Relaxed surfaces of Zr2ZnRe3 (R-3m)

Miller indices refer to the conventional cell with roughly a = 5.2 Å, c = 13.1 Å. A slab's termination, or an adsorbate's site, needn't be the most stable one. Unless it was free, the lattice is the bulk crystal's, which may come from another functional.

A (0001) slab (24 Re, 8 Zn and 16 Zr atoms), relaxed in r2SCAN:
48
Lattice="5.1949 0 0 0 8.9979 0 0 0 32.4548" pbc="T T F"
Zn 0 8.995 7.459
Zr 2.597 1.459 8.194
Zr 0 6.033 8.257
Re 0 1.495 9.661
Re 1.32 3.764 9.664
Re 3.875 3.764 9.664
Re 2.597 5.968 9.69
Re 1.283 8.251 9.688
Re 3.912 8.251 9.688
Zr 2.597 1.519 11.27
Zr 0 5.977 11.307
Zn 0 2.999 11.839
Zn 2.597 7.497 11.851
Zr 2.597 4.497 12.454
Zr 0 8.996 12.459
Re 2.597 0.002 14.042
Re 1.3 2.249 14.039
Re 3.895 2.249 14.039
Re 0 4.497 14.044
Re 1.298 6.746 14.047
Re 3.897 6.746 14.047
Zr 0 0.002 15.644
Zr 2.597 4.497 15.643
Zn 2.597 1.501 16.225
Zn 0 5.997 16.23
Zr 0 3.001 16.812
Zr 2.597 7.496 16.811
Re 1.299 0.753 18.407
Re 3.896 0.753 18.407
Re 2.597 3.001 18.411
Re 1.297 5.249 18.415
Re 3.898 5.249 18.415
Re 0 7.496 18.413
Zr 0 3.002 20.001
Zr 2.597 7.5 19.996
Zn 0 0.001 20.604
Zn 2.597 4.499 20.616
Zr 2.597 1.521 21.147
Zr 0 5.979 21.185
Re 0 1.53 22.765
Re 1.278 3.734 22.791
Re 3.917 3.734 22.791
Re 2.597 6.003 22.794
Re 1.315 8.245 22.767
Re 3.88 8.245 22.767
Zr 2.597 1.465 24.198
Zr 0 6.039 24.261
Zn 2.597 7.502 24.996

A (0001) slab (12 Re, 4 Zn and 8 Zr atoms), relaxed in r2SCAN with the first 12 atoms held:
24
Lattice="5.1949 0 0 -2.5975 4.4989 0 0 0 31.8662" pbc="T T F"
Zn 0 2.999 11.864
Zr 0 0 12.452
Re 2.597 0 14.046
Re -1.299 2.249 14.046
Re 1.299 2.249 14.046
Zr 0 0 15.639
Zn 2.597 1.5 16.227
Zr 0 2.999 16.816
Re 1.299 0.75 18.409
Re 3.896 0.75 18.409
Re 2.597 2.999 18.409
Zr 0 2.999 20.003
Zn 0 0 7.493
Zr 2.597 1.5 8.163
Re 0 1.479 9.688
Re -1.317 3.76 9.688
Re 1.317 3.76 9.688
Zr 2.597 1.5 11.291
Zn 0 0 20.605
Zr 2.597 1.5 21.157
Re 0 1.519 22.78
Re -1.282 3.74 22.78
Re 1.282 3.74 22.78
Zr 2.597 1.5 24.165

A (10-17) slab (36 Re, 12 Zn and 24 Zr atoms), relaxed in r2SCAN:
72
Lattice="10.3898 0 0 -2.5975 11.3683 0 0 0 25.3614" pbc="T T F"
Re 7.787 2.665 7.641
Zr 7.795 7.132 7.941
Zr 2.6 7.245 7.935
Re 6.439 4.596 8.43
Re 9.145 4.593 8.429
Re 1.315 4.711 8.444
Re 3.873 4.718 8.445
Zn 2.609 10.476 8.355
Zn 7.784 10.488 8.352
Zr -0.107 2.022 9.042
Zr 5.304 2.019 9.046
Re -0.008 6.657 9.269
Re 5.205 6.662 9.263
Zr 7.788 0.115 9.486
Zr 0.009 11.337 9.509
Zn 2.597 3.016 9.973
Zn 7.792 3.121 10.147
Re -1.318 8.751 10.064
Re 1.314 8.753 10.074
Re 3.889 8.763 10.063
Re 6.506 8.761 10.05
Zr 2.598 6.008 10.751
Zr 7.792 6.024 10.771
Re 2.609 10.794 10.962
Re 7.781 10.794 10.953
Zr 0.007 4.241 11.237
Zr 5.188 4.238 11.233
Re 1.307 1.521 11.766
Re 3.889 1.524 11.77
Re 6.485 1.539 11.8
Re 9.099 1.535 11.796
Zn -0.008 7.223 11.827
Zn 5.204 7.227 11.819
Zr 0.004 10.19 12.422
Zr 5.19 10.207 12.385
Re 2.596 3.601 12.649
Re 7.793 3.613 12.712
Zr 7.789 8.392 12.939
Zr 2.603 8.376 12.976
Zn -2.589 11.36 13.534
Zn 2.589 11.355 13.542
Re 1.291 5.679 13.566
Re 3.905 5.675 13.561
Re 6.501 5.69 13.591
Re 9.083 5.693 13.595
Zr -0.007 2.973 14.124
Zr 5.202 2.976 14.129
Re 0.011 7.788 14.409
Re 5.184 7.788 14.4
Zr 2.598 1.19 14.59
Zr 7.792 1.206 14.611
Zn 2.598 4.093 15.214
Re -1.279 9.831 15.298
Re 1.286 9.821 15.311
Re 3.903 9.82 15.298
Re 6.478 9.83 15.287
Zn 7.793 4.198 15.388
Zr 2.602 7.099 15.875
Zr 7.784 7.246 15.852
Re 0.008 0.557 16.092
Re 5.185 0.552 16.099
Zr 0.107 5.192 16.319
Zr 5.086 5.195 16.316
Re 6.517 2.496 16.916
Re 9.075 2.503 16.917
Re 1.245 2.621 16.932
Re 3.951 2.618 16.931
Zn 0.008 8.094 17.01
Zn 5.183 8.106 17.007
Zr 2.595 0.082 17.42
Zr 5.193 11.337 17.426
Re 2.603 4.549 17.721

A (01-15) slab (30 Re, 10 Zn and 20 Zr atoms), relaxed in r2SCAN:
60
Lattice="5.1949 0 0 0 17.3511 0 0 0 26.3145" pbc="T T F"
Re 2.597 3.174 7.76
Zr 2.597 16.006 8.446
Zn 2.597 5.667 8.528
Zr 0 7.403 8.473
Zn 0 14.166 8.585
Re 1.301 1.307 8.694
Re 3.893 1.307 8.694
Re 1.23 10.044 8.748
Re 3.965 10.044 8.748
Zr 0 4.007 8.892
Zr 2.597 12.683 9.027
Re 2.597 8.11 9.74
Re 0 16.688 9.717
Zr 2.597 3.411 10.597
Zr 0 12.016 10.697
Zn 0 1.763 10.897
Re 1.304 6.159 10.863
Re 3.891 6.159 10.863
Zn 2.597 10.462 10.943
Re 1.297 14.795 10.866
Re 3.898 14.795 10.866
Zr 2.597 0.244 11.133
Zr 0 8.929 11.178
Re 0 4.2 11.972
Re 2.597 12.865 12.038
Zr 0 16.834 12.913
Zr 2.597 8.165 12.958
Re 1.301 2.253 13.126
Re 3.894 2.253 13.126
Zn 0 6.585 13.157
Re 1.301 10.916 13.189
Re 3.894 10.916 13.189
Zn 2.597 15.26 13.157
Zr 2.597 5.004 13.357
Zr 0 13.686 13.402
Re 2.597 0.304 14.276
Re 0 8.969 14.343
Zr 0 4.24 15.137
Zr 2.597 12.925 15.182
Zn 2.597 2.707 15.372
Zn 0 11.406 15.417
Re 1.297 15.726 15.448
Re 3.898 15.726 15.448
Re 1.304 7.011 15.451
Re 3.891 7.011 15.451
Zr 0 1.153 15.618
Zr 2.597 9.759 15.717
Re 2.597 5.059 16.574
Re 0 13.832 16.598
Zr 2.597 0.487 17.287
Zr 0 9.162 17.422
Re 1.23 3.125 17.567
Re 3.965 3.125 17.567
Re 1.301 11.862 17.62
Re 3.893 11.862 17.62
Zn 0 16.355 17.73
Zr 0 5.766 17.841
Zn 2.597 7.502 17.787
Zr 2.597 14.515 17.869
Re 2.597 9.995 18.555
